Relaxed structures: Fm-3m Ag(111) on I41md TaAs(001)

5 cells of Ag(111) on 3 of TaAs(001), with [1-21] along [1-10]; the film is strained by +1.0% and −2.8% in the plane and +0.9% along its normal. The learned potential PET-MAD placed the film on the substrate, for up to three pairs of terminations. DFT then relaxed up to 6 Å on each side of the interface, with the rest of the substrate held and the rest of the film rigid, and the same atoms of each slab alone.

The interface (Ag25As12Ta12), relaxed in r2SCAN+rVV10:
49
Lattice="3.4374 3.4374 0 -6.8749 3.4374 0 0 0 34.56" pbc="T T F"
As 0.003 1.709 6.532
As -3.434 5.146 6.532
As 0.003 5.146 6.532
Ta -5.15 3.426 7.49
Ta -1.712 3.426 7.49
Ta 1.725 3.426 7.49
As -6.871 3.435 9.494
As -3.433 3.435 9.494
As 0.004 3.435 9.494
Ta -1.715 1.717 10.477
Ta -5.152 5.155 10.477
Ta -1.715 5.155 10.477
As -5.157 3.435 12.418
As -1.714 3.444 12.423
As 1.713 3.427 12.423
Ta -3.431 1.728 13.374
Ta -0.009 1.703 13.375
Ta -3.439 5.153 13.395
As -1.722 1.714 15.343
As -5.213 5.084 15.362
As -1.668 5.22 15.363
Ta -0.005 3.433 16.219
Ta 3.348 3.361 16.232
Ta -3.356 3.504 16.226
Ag 0.771 1.121 18.572
Ag -4.176 2.326 18.578
Ag -1.423 3.059 18.6
Ag 1.456 3.824 18.593
Ag -3.418 5.158 18.617
Ag -0.819 1.554 20.977
Ag 1.931 2.242 20.99
Ag -5.644 2.932 20.958
Ag -2.904 3.601 20.974
Ag -0.135 4.283 20.961
Ag -2.382 2.064 23.325
Ag 0.368 2.752 23.325
Ag 3.118 3.439 23.325
Ag -4.445 4.127 23.325
Ag -1.695 4.814 23.325
Ag 0.854 1.176 25.687
Ag -3.959 2.551 25.687
Ag -1.209 3.239 25.687
Ag 1.541 3.926 25.687
Ag -3.271 5.301 25.687
Ag -0.728 1.662 28.073
Ag 2.022 2.35 28.073
Ag -5.54 3.037 28.073
Ag -2.79 3.725 28.073
Ag -0.04 4.412 28.073

The strained slab of Fm-3m Ag(111) alone (Ag25), relaxed in r2SCAN+rVV10:
25
Lattice="3.4374 3.4374 0 -6.8749 3.4374 0 0 0 23.04" pbc="T T F"
Ag 0.71 1.036 6.772
Ag -4.102 2.41 6.774
Ag -1.352 3.101 6.772
Ag 1.397 3.786 6.773
Ag -3.416 5.161 6.774
Ag -0.865 1.525 9.153
Ag 1.886 2.215 9.158
Ag -5.675 2.901 9.154
Ag -2.926 3.589 9.156
Ag -0.175 4.275 9.157
Ag -2.43 2.026 11.52
Ag 0.32 2.714 11.52
Ag 3.07 3.402 11.52
Ag -4.493 4.089 11.52
Ag -1.743 4.777 11.52
Ag 0.806 1.139 13.881
Ag -4.006 2.514 13.881
Ag -1.256 3.201 13.881
Ag 1.494 3.889 13.881
Ag -3.319 5.264 13.881
Ag -0.776 1.624 16.268
Ag 1.974 2.312 16.268
Ag -5.588 2.999 16.268
Ag -2.838 3.687 16.268
Ag -0.088 4.374 16.268
